Relaxed structures from a DFT study of an N vacancy near the interface of SiO2 on Si3N4

They can include metastable forms and reference structures, such as a clean host or a free molecule. Learned potentials proposed many of the starting structures, and made any amorphous part.

A periodic cell (H22N161O150Si194, charge -2, net moment 1 μB), relaxed in HSE06:
527
Lattice="11.3 11.3 0 -11.3 11.3 0 0.0291 0.0511 25.4063" pbc="T T T"
Si 1.048 7.897 0.007
O -4.991 10.102 0.125
Si 6.858 8.596 0.244
O 6.304 10.121 0.158
N 1.788 6.429 0.347
Si -4.417 8.591 0.255
Si -8.069 9.693 0.305
Si 3.206 9.689 0.345
O -0.762 10.543 0.345
O 10.48 10.54 0.282
O -2.301 5.89 0.367
N -0.581 7.831 0.442
O -2.283 17.171 0.36
N 1.796 17.747 0.354
N -0.581 19.131 0.421
Si -1.708 2.212 0.653
Si -1.632 13.503 0.712
O 5.016 5.908 0.775
N -7.095 8.332 0.819
N 4.207 8.34 0.808
O 5.01 17.186 0.802
O -0.254 2.905 0.866
N 1.689 9.195 0.937
N 1.685 20.542 0.865
Si 1.115 1.977 0.987
O -0.187 14.211 0.956
N -7.504 11.11 1.063
N 3.766 11.104 1.123
Si 1.179 13.286 1.076
Si -5.172 16.07 1.07
Si 6.147 16.068 1.1
N -3.02 3.064 1.292
Si 3.467 3.793 1.328
Si -5.776 10.884 1.266
Si 5.499 10.867 1.31
N -2.961 14.356 1.292
Si 3.491 15.113 1.344
Si -1.283 6.581 1.427
Si -1.286 17.888 1.416
O -8.77 13.789 1.54
N -4.999 12.308 1.576
N 6.249 12.301 1.635
O 2.576 13.817 1.691
N -6.203 14.784 1.686
N 5.099 14.789 1.742
N -4.65 7.933 1.839
N 6.633 7.931 1.823
Si 10.597 11.085 1.839
N -2.007 12.123 1.838
N 9.231 12.121 1.77
Si -0.642 11.073 1.913
N -0.101 5.468 1.994
Si 1.532 6.063 1.974
N -0.09 16.786 2.014
Si 1.529 17.416 1.978
N 0.642 0.837 2.139
Si -3.501 12.858 2.074
Si 7.762 12.862 2.073
N 0.704 12.147 2.231
N 2.709 4.921 2.335
N 2.717 16.242 2.346
N -4.171 5.256 2.445
Si -6.246 8.399 2.379
Si 5.035 8.364 2.38
N -4.18 16.549 2.415
Si 1.336 9.08 2.645
Si 1.316 20.487 2.567
Si -5.773 13.423 2.67
Si 5.515 13.423 2.74
Si -3.257 3.857 2.811
N -6.078 10.04 2.784
N 5.199 10.004 2.821
Si -3.257 15.158 2.795
N -0.319 21.042 2.819
N -2.117 7.074 2.927
N -0.284 9.704 2.877
Si -7.529 11.016 2.868
Si 3.752 10.974 2.919
N -2.147 18.384 2.893
H -1.019 20.321 2.943
Si -3.872 6.898 2.974
H -1.018 9.017 3.006
Si -3.903 18.19 2.955
N 1.554 7.419 3.131
N 1.485 18.832 3.07
Si -0.301 4.569 3.45
H 3.742 6.69 3.381
N -4.22 13.812 3.389
N 7.078 13.809 3.416
N -8.9 10.169 3.496
N -6.992 12.559 3.549
Si -0.321 15.904 3.475
H 3.637 18.184 3.48
N 2.388 10.127 3.553
Si 0.644 1.65 3.747
N 0.849 3.352 3.664
N -1.815 3.828 3.741
N 4.401 7.404 3.662
N -6.873 7.473 3.691
N 4.308 12.532 3.653
Si 2.489 3.977 3.814
Si 0.712 12.968 3.842
N 0.876 14.703 3.751
N -1.814 15.135 3.75
Si 2.377 15.521 3.86
H -1.623 1.856 4.095
H -1.555 13.191 4.113
N -0.896 1.218 4.375
N -0.838 12.563 4.442
Si -1.645 18.008 4.538
N -0.077 5.913 4.646
Si -1.566 6.695 4.574
N -4.45 7.35 4.587
N 6.817 7.366 4.566
N -0.133 17.296 4.645
N 2.415 16.954 4.729
Si 1.355 18.219 4.72
Si 1.503 6.665 4.76
N -9.393 12.444 4.793
N 2.498 5.297 4.869
N 1.963 12.411 4.909
Si -7.914 13.366 4.879
N 3.429 14.808 5.005
Si 5.23 7.136 5.148
Si -9.39 10.744 5.08
Si 1.877 10.682 5.124
Si 3.52 13.14 5.119
N -2.863 16.853 5.111
N -2.792 5.555 5.166
Si -6.037 7.203 5.164
H -3.894 13.732 5.236
H 7.407 13.774 5.207
Si -2.236 3.999 5.464
Si -2.295 15.31 5.47
N 0.334 21.719 5.649
N 0.303 10.417 5.692
Si -1.042 11.624 5.799
Si 10.275 11.602 5.755
N -2.041 19.082 5.834
Si -3.476 6.854 5.931
N -2.001 7.797 5.853
Si -3.523 18.151 5.914
N 4.889 5.619 5.972
N -3.245 13.995 5.982
N 8.055 14.018 5.963
Si 3.317 16.288 5.959
N 4.876 16.963 6.013
N 1.928 7.571 6.189
N -8.207 10.2 6.235
N 1.884 19.018 6.188
H -0.304 4.809 6.331
Si 3.377 4.752 6.258
N 3.041 10.103 6.276
N -2.408 10.714 6.3
N 8.912 10.678 6.264
H -5.752 10.74 6.431
N -7.172 12.925 6.431
H -0.47 16.308 6.356
N 5.056 8.231 6.541
N -6.221 8.29 6.533
H 5.519 10.639 6.455
N -1.045 4.187 6.629
N -1.134 15.603 6.648
N 4.166 12.813 6.694
Si 3.356 8.466 6.795
Si -7.924 8.581 6.777
Si -2.013 9.118 6.902
Si -7.013 11.281 6.935
Si -2.016 20.385 6.887
Si 4.245 11.106 6.997
N -0.582 0.864 7.285
N -0.563 12.178 7.319
N -4.293 6.563 7.391
Si 0.348 10.662 7.394
N 2.297 16.49 7.369
Si -5.499 16.573 7.414
Si 5.798 16.579 7.428
N -4.285 17.865 7.396
Si 0.348 21.949 7.351
N 2.212 5.179 7.536
Si -6.953 14.315 7.466
Si -3.88 13.803 7.588
Si 7.467 13.794 7.552
N 6.057 14.847 7.646
N -5.241 14.86 7.646
N -3.606 9.171 7.739
N 7.68 9.165 7.727
Si 7.966 10.897 7.733
Si 1.856 18.122 7.721
Si 1.819 6.785 7.797
Si 6.319 8.126 7.841
Si -4.971 8.153 7.839
Si -3.376 10.925 7.789
N 6.782 12.175 7.909
N -0.544 20.594 7.934
N -0.539 9.305 7.966
N -4.537 12.222 7.989
N -9.695 11.511 8.125
Si 4.675 13.846 8.082
N 1.63 11.532 8.151
Si -1.056 15.111 8.243
N 0.61 3.131 8.348
Si -1.01 3.772 8.251
N 0.587 14.483 8.269
N 3.183 19.026 8.303
Si 0.507 1.476 8.42
N 3.151 7.719 8.355
Si 0.531 12.821 8.415
N -2.38 2.726 8.508
N -2.376 14.041 8.516
Si 1.961 15.384 8.623
Si 2.004 4.002 8.75
N 4.2 10.855 8.723
N -7.112 11.077 8.681
N 4.925 5.574 8.842
N 4.902 16.855 8.839
N -7.94 14.302 8.924
N 3.266 14.4 8.873
N 0.614 18.279 8.925
N 0.584 6.992 9.002
N -2.401 11.178 9.181
N 8.849 11.167 9.177
Si 5.654 11.68 9.235
Si 0.231 8.637 9.326
Si 0.263 19.936 9.28
Si -6.998 7.036 9.421
Si 4.29 7.016 9.449
N -5.685 8.157 9.445
Si 2.583 10.991 9.447
Si -8.714 11.058 9.432
Si -5.687 11.848 9.383
N 5.61 8.156 9.459
N -1.068 4.863 9.572
Si -1.896 12.778 9.577
Si 9.381 12.763 9.578
H -6.115 16.209 9.557
N -1.074 16.202 9.569
H 5.265 16.296 9.601
N 5.091 13.17 9.707
N 1.68 9.583 9.888
N 1.706 20.887 9.854
N -0.26 1.229 9.965
H -1.978 5.006 9.981
N -0.208 12.598 9.973
H -1.916 16.167 10.124
Si 0.249 5.744 10.218
N -4.795 10.614 10.214
N 1.715 16.151 10.155
Si 0.258 17.072 10.18
N 1.68 4.796 10.253
N 6.452 10.659 10.303
N -6.084 13.018 10.432
Si 3.561 13.614 10.409
Si -7.619 13.568 10.501
Si -3.256 11.188 10.657
Si 8.038 11.183 10.67
N -8.96 12.343 10.671
N 2.406 12.318 10.678
Si 5.859 9.144 10.833
Si -5.415 9.165 10.811
N -0.406 8.728 10.917
N -0.383 19.999 10.868
N 3.835 6.499 11.043
H -2.498 7.071 11.025
N -2.851 12.882 10.974
N 8.413 12.88 10.975
N 3.865 17.814 11.016
H -2.492 18.363 11.02
Si 0.652 0.878 11.349
Si 2.932 16.346 11.337
Si 2.898 5.024 11.418
Si 0.646 12.186 11.372
Si 1.182 20.542 11.445
Si 1.165 9.245 11.482
N 3.671 14.798 11.703
Si -1.315 18.861 11.743
N -0.143 6.281 11.85
Si -1.329 7.566 11.767
N -7.693 14.804 11.79
N -0.121 17.576 11.821
O -4.263 8.746 11.923
O 7.042 8.754 11.916
N -6.82 9.193 11.888
N 4.468 9.178 11.915
N -2.597 10.765 12.224
N 8.703 10.766 12.224
Si 3.751 7.645 12.316
Si -7.527 7.665 12.292
N -10.381 10.687 12.273
N 0.948 10.711 12.288
N 2.029 8.056 12.425
N 2.047 19.342 12.39
Si -2.226 12.476 12.479
Si 9.08 12.481 12.476
N -0.524 1.615 12.586
N -0.52 12.911 12.597
O 2.226 5.483 12.842
O 2.24 16.741 12.767
Si 1.13 6.661 12.95
O -5.682 16.043 12.945
O 5.609 16.05 12.93
Si 1.162 17.943 12.913
Si 7.437 9.948 12.987
Si -3.869 9.951 12.982
N -5.208 11.077 13.03
N 6.087 11.07 13.032
Si 4.528 14.849 13.242
N -1.692 8.183 13.321
Si 4.612 10.246 13.309
Si -6.687 10.265 13.282
Si -6.776 14.846 13.265
N -1.682 19.484 13.299
H -1.161 9.029 13.492
O -8.044 11.125 13.504
O 3.271 11.133 13.527
H -1.126 20.31 13.488
O 5.408 13.554 13.587
N -6.637 7.07 13.734
O 8.039 12.947 13.664
O -3.256 12.951 13.667
O -5.898 13.572 13.683
N 4.665 7.067 13.752
Si -9.606 10.763 13.776
Si 1.706 10.774 13.803
Si -5.29 5.98 13.902
O -3.837 6.757 13.895
Si -4.791 12.464 13.945
Si 6.51 12.456 13.944
Si -5.284 17.274 13.903
O -3.835 18.066 13.88
Si 0.114 1.905 14.118
Si 0.109 13.204 14.129
O 1.172 3.112 14.205
O 1.175 14.41 14.201
O 0.8 6.936 14.528
Si -2.891 7.959 14.512
O 0.837 18.202 14.494
Si -2.879 19.254 14.497
O 3.598 3.773 14.642
N -3.732 9.451 14.637
N 7.577 9.452 14.638
O -10.365 11.896 14.608
O 0.938 11.904 14.628
O 3.596 15.044 14.606
O 1.506 9.472 14.708
O 1.497 20.754 14.677
N -6.452 9.564 14.876
N 4.854 9.557 14.896
O -1.046 2.17 15.195
Si -6.781 7.94 15.219
Si 4.519 7.928 15.237
O -1.046 13.477 15.205
O -5.111 5.178 15.313
O -5.084 16.489 15.321
Si 2.243 3.316 15.416
Si 2.243 14.606 15.413
Si 1.531 19.342 15.434
Si 1.525 8.055 15.461
O -4.887 11.838 15.463
O 6.397 11.843 15.461
Si -5.014 10.206 15.605
Si 6.294 10.203 15.613
O 3.045 7.651 15.815
O 3.049 18.948 15.802
O -2.178 19.066 15.941
O -2.191 7.777 15.959
O -8.884 13.198 16.247
O -5.683 7.41 16.323
O 5.619 7.413 16.342
O 2.427 13.196 16.251
O 1.523 4.384 16.463
O 1.533 15.678 16.458
Si -4.977 5.986 16.7
Si -4.967 17.29 16.709
Si -1.051 1.994 16.789
O -0.815 5.798 16.831
Si -1.052 13.297 16.799
O -0.797 17.1 16.829
O 0.834 8.255 16.901
O 0.831 19.544 16.87
Si -2.009 6.804 17.229
O -5.144 9.969 17.223
O 6.177 9.977 17.229
O -2.535 12.848 17.174
O 8.762 12.849 17.165
Si -1.998 18.103 17.22
O 0.09 0.968 17.268
O -3.488 6.121 17.33
O 0.097 12.279 17.278
O -3.476 17.426 17.337
Si 0.203 4.676 17.395
Si -9.604 12.205 17.359
Si 1.701 12.212 17.373
Si 0.213 15.973 17.395
O -0.718 3.369 17.531
O -9.326 10.582 17.478
O 1.971 10.59 17.503
O -0.718 14.675 17.534
O -5.813 16.431 17.742
O 5.483 16.425 17.739
Si 1.225 9.266 18.115
Si 1.227 20.556 18.084
O -6.602 14.09 18.361
O 4.709 14.092 18.382
Si -5.456 10.765 18.602
Si 5.853 10.771 18.607
Si -3.318 13.082 18.554
Si 7.991 13.085 18.551
O -4.014 14.545 18.601
O 7.298 14.55 18.601
O -1.631 18.823 18.639
O -1.641 7.519 18.652
O -4.452 11.992 18.708
O 6.848 12.005 18.713
O -9.025 12.868 18.724
O 2.286 12.88 18.732
Si -5.489 15.209 18.728
Si 5.823 15.214 18.733
O -0.198 21.006 18.719
O -0.202 9.704 18.753
O -6.906 11.463 18.755
O 4.398 11.462 18.755
O 0.58 5.108 18.891
O 0.595 16.39 18.894
Si -7.461 12.943 19.117
Si 3.849 12.942 19.13
O 2.102 8.42 19.214
O 2.095 19.697 19.183
Si -1.311 20.151 19.528
Si -1.321 8.842 19.55
O -2.248 12.786 19.72
O 9.066 12.776 19.709
O -2.738 9.571 19.783
O 8.572 9.577 19.772
O -5.26 9.83 19.92
O 6.049 9.832 19.92
O 3.837 6.575 20.217
O -5.566 15.92 20.168
O 5.753 15.93 20.171
O 3.837 17.858 20.204
Si 0.73 4.976 20.489
Si 2.505 7.477 20.492
Si 0.746 16.256 20.493
Si 2.503 18.764 20.466
O 1.833 3.815 20.711
O -7.371 13.42 20.655
O 3.938 13.401 20.674
O 1.853 15.1 20.715
O 1.312 6.441 20.919
Si -3.935 9.831 20.858
Si 7.378 9.83 20.852
O 1.318 17.728 20.914
O -0.678 20.04 21.028
Si 4.837 5.61 21.076
O -0.702 8.729 21.059
Si 4.841 16.909 21.076
Si -2.331 12.271 21.25
Si 8.972 12.277 21.245
O -0.662 4.558 21.267
O -0.631 15.82 21.284
Si 3.127 3.243 21.493
O -3.64 11.313 21.498
O 7.668 11.312 21.493
Si 3.141 14.532 21.508
O -1.068 11.337 21.616
O 10.235 11.346 21.627
O 2.869 8.448 21.747
O 2.869 19.743 21.712
O 3.986 4.54 21.949
O -5.51 6.53 21.975
O 5.802 6.52 21.969
O -4.041 8.697 22.01
O 7.274 8.69 21.997
O -2.324 13.686 22.04
O 8.948 13.705 22.014
O 4.001 15.831 21.952
Si -0.462 21.234 22.135
Si -0.469 9.934 22.151
Si -1.27 3.553 22.434
O 1.107 10.244 22.38
O 1.112 21.538 22.381
Si -1.242 14.83 22.461
O -8.645 13.743 22.786
O 2.668 13.747 22.811
O -0.02 2.679 22.927
Si -4.489 7.386 22.88
Si 6.815 7.386 22.874
Si 2.172 9.192 22.994
O 0 13.965 23.001
Si 2.184 20.477 22.969
O -3.211 6.463 23.27
O -3.211 17.764 23.279
O -1.176 9.443 23.511
O -1.182 20.699 23.471
Si 1.389 2.907 23.646
O -1.974 4.319 23.678
O 1.452 4.58 23.75
Si 1.42 14.218 23.693
O -1.959 15.617 23.679
O 1.258 8.14 23.821
O 1.465 15.895 23.755
O 1.276 19.412 23.791
O 3.662 6.527 24.004
O 3.686 17.813 24.023
O -8.071 9.784 24.056
O 3.191 9.819 24.097
Si -2.968 5.349 24.44
N -5.176 7.748 24.403
N 6.101 7.773 24.378
Si -2.962 16.639 24.436
Si 2.541 5.468 24.589
Si 2.547 16.779 24.6
H -1.713 13.078 24.741
H 9.458 13.103 24.682
O 1.432 1.807 24.828
O 1.524 13.161 24.916
O -4.373 4.742 25.024
O -4.366 16.031 25.011
Si 4.701 7.141 25.124
Si -1.327 9.235 25.106
Si -1.353 20.514 25.065
O 3.38 4.222 25.177
Si -6.582 7.131 25.151
O 3.355 15.508 25.2
O 8.428 8.837 25.323
O -2.848 8.865 25.362
Si 1.076 19.265 25.386
